Relaxed structures: P42/mnm CrO2(101) on P-3c1 Mg4Ta2O9(0001)

2 cells of CrO2(101) on 2 of Mg4Ta2O9(0001), with [10-1] along [11-20]; the film is strained by +0.9% and −2.8% in the plane and +1.0% along its normal. The learned potential PET-MAD placed the film on the substrate, for up to three pairs of terminations. DFT then relaxed up to 6 Å on each side of the interface, with the rest of the substrate held and the rest of the film rigid, and the same atoms of each slab alone.

The interface (20 Cr, 24 Mg, 94 O and 12 Ta atoms), relaxed in r2SCAN+rVV10:
150
Lattice="5.1353 0 0 0 8.8946 0 0 0 46.08" pbc="T T F"
Mg 0 2.961 6.663
Mg 2.567 7.409 6.663
O 4.188 1.387 7.048
O 1.62 5.834 7.048
O 1.677 0.121 7.05
O 1.836 2.927 7.05
O 4.245 4.568 7.05
O 4.404 7.374 7.05
Ta 2.567 4.443 7.88
Ta 5.135 8.89 7.88
Mg 2.567 1.479 8.412
Mg 5.135 5.926 8.412
O 0.746 1.298 9.367
O 3.316 3.148 9.369
O 1.068 4.444 9.367
O 3.314 5.745 9.367
O 0.749 7.596 9.369
O 3.635 8.892 9.367
Mg 5.134 2.964 10.235
Mg 2.567 7.412 10.235
Ta 0 0 10.861
Ta 2.568 4.447 10.861
O 4.387 1.55 11.681
O 1.6 3.025 11.681
O 4.284 4.32 11.681
O 1.819 5.997 11.681
O 4.167 7.472 11.681
O 1.716 8.768 11.681
Mg 2.568 1.482 12.634
Mg 0 5.93 12.634
Mg 0 2.965 13.085
Mg 2.568 7.412 13.085
O 3.419 0.127 14.038
O 0.968 1.423 14.038
O 3.316 2.897 14.038
O 0.851 4.574 14.038
O 3.536 5.87 14.038
O 0.748 7.345 14.038
Ta 0 0 14.848
Ta 2.568 4.447 14.848
Mg 2.568 1.482 15.517
Mg 0 5.93 15.517
O 1.486 0 16.349
O 4.393 1.287 16.349
O 1.825 3.161 16.349
O 4.053 4.447 16.349
O 1.825 5.734 16.349
O 4.393 7.608 16.349
Mg 0 2.965 17.182
Mg 2.568 7.412 17.182
Ta 0 0 17.851
Ta 2.568 4.447 17.851
O 0.748 1.55 18.661
O 3.536 3.025 18.661
O 0.851 4.32 18.661
O 3.316 5.997 18.661
O 0.968 7.472 18.661
O 3.419 8.768 18.661
Mg 2.568 1.482 19.614
Mg 0 5.93 19.614
Mg 0 2.965 20.065
Mg 2.568 7.412 20.065
O 1.716 0.127 21.018
O 4.167 1.423 21.018
O 1.819 2.897 21.018
O 4.284 4.574 21.018
O 1.6 5.87 21.018
O 4.387 7.345 21.018
Ta 0 0.001 21.826
Ta 2.567 4.449 21.84
Mg 2.571 1.481 22.474
Mg 0 5.927 22.478
O 0.754 1.306 23.321
O 1.054 4.422 23.336
O 3.325 5.732 23.344
O 0.752 7.604 23.322
O 3.637 8.873 23.31
O 3.3 3.156 23.363
Mg 5.119 2.968 24.329
Mg 2.572 7.414 24.302
Ta 2.541 4.442 24.847
Ta 0.012 8.892 24.808
O 4.372 1.526 25.541
O 1.773 5.986 25.543
O 4.181 7.541 25.681
O 1.679 8.772 25.654
O 1.593 3.086 25.757
O 4.184 4.337 25.763
Mg 2.574 1.481 26.132
Mg 5.11 5.953 26.155
O 0.43 1.205 28.127
O 2.979 1.605 28.092
O 0.416 5.715 28.095
O 3.011 6.098 28.128
Cr 1.516 2.432 28.842
Cr 4.095 4.87 28.843
Cr 4.152 0.442 28.86
Cr 1.6 6.864 28.854
O 5.122 3.412 29.46
O 2.55 3.897 29.456
O 5.102 7.865 29.47
O 2.53 8.344 29.468
O 4 1.169 30.495
O 1.436 1.708 30.501
O 4.009 5.597 30.5
O 1.436 6.141 30.492
Cr 2.463 0.286 31.202
Cr 5.042 2.58 31.209
Cr 2.475 4.729 31.205
Cr 5.032 7.022 31.199
O 3.506 3.386 31.931
O 0.938 3.923 31.93
O 3.502 7.835 31.927
O 0.933 8.369 31.926
O 2.397 1.168 32.901
O 4.965 1.693 32.901
O 2.398 5.614 32.901
O 4.964 6.139 32.9
Cr 0.869 0.318 33.634
Cr 3.437 2.542 33.634
Cr 0.869 4.766 33.634
Cr 3.437 6.989 33.634
O 1.951 3.42 34.377
O 4.518 3.888 34.377
O 1.951 7.867 34.377
O 4.518 8.335 34.377
O 0.793 1.196 35.347
O 3.361 1.664 35.347
O 0.793 5.643 35.347
O 3.361 6.112 35.347
Cr 4.442 0.318 36.09
Cr 1.874 2.542 36.09
Cr 4.442 4.766 36.09
Cr 1.874 6.989 36.09
O 0.388 3.42 36.833
O 2.956 3.888 36.833
O 0.388 7.867 36.833
O 2.956 8.335 36.833
O 4.366 1.196 37.802
O 1.798 1.664 37.802
O 4.366 5.643 37.802
O 1.798 6.112 37.802
Cr 2.879 0.318 38.545
Cr 0.312 2.542 38.545
Cr 2.879 4.766 38.545
Cr 0.312 6.989 38.545
O 3.961 3.42 39.288
O 1.393 3.888 39.288
O 3.961 7.867 39.288
O 1.393 8.335 39.288

The strained slab of P42/mnm CrO2(101) alone (20 Cr and 40 O atoms), relaxed in r2SCAN+rVV10:
60
Lattice="5.1353 0 0 0 8.8946 0 0 0 25.6" pbc="T T F"
O 0.706 1.22 7.263
O 3.278 1.629 7.265
O 0.706 5.667 7.263
O 3.278 6.076 7.265
Cr 4.4 0.469 8.017
Cr 1.833 2.375 8.017
Cr 4.4 4.916 8.017
Cr 1.833 6.823 8.017
O 0.258 3.404 8.621
O 2.827 3.886 8.623
O 0.258 7.851 8.621
O 2.828 8.333 8.623
O 4.286 1.162 9.667
O 1.72 1.685 9.668
O 4.286 5.609 9.667
O 1.72 6.132 9.668
Cr 2.758 0.265 10.367
Cr 0.191 2.58 10.367
Cr 2.758 4.712 10.367
Cr 0.191 7.027 10.367
O 3.792 3.378 11.097
O 1.225 3.913 11.097
O 3.791 7.825 11.096
O 1.225 8.36 11.097
O 2.682 1.159 12.065
O 0.115 1.686 12.065
O 2.682 5.607 12.065
O 0.115 6.133 12.065
Cr 1.153 0.31 12.8
Cr 3.721 2.534 12.8
Cr 1.153 4.758 12.8
Cr 3.721 6.981 12.8
O 2.235 3.412 13.543
O 4.802 3.88 13.543
O 2.235 7.859 13.543
O 4.802 8.327 13.543
O 1.077 1.188 14.512
O 3.645 1.656 14.512
O 1.077 5.636 14.512
O 3.645 6.104 14.512
Cr 4.726 0.31 15.256
Cr 2.158 2.534 15.256
Cr 4.726 4.758 15.256
Cr 2.158 6.981 15.256
O 0.672 3.412 15.999
O 3.24 3.88 15.999
O 0.672 7.859 15.999
O 3.24 8.327 15.999
O 4.65 1.188 16.968
O 2.082 1.656 16.968
O 4.65 5.636 16.968
O 2.082 6.104 16.968
Cr 3.163 0.31 17.711
Cr 0.596 2.534 17.711
Cr 3.163 4.758 17.711
Cr 0.596 6.981 17.711
O 4.244 3.412 18.454
O 1.677 3.88 18.454
O 4.244 7.859 18.454
O 1.677 8.327 18.454
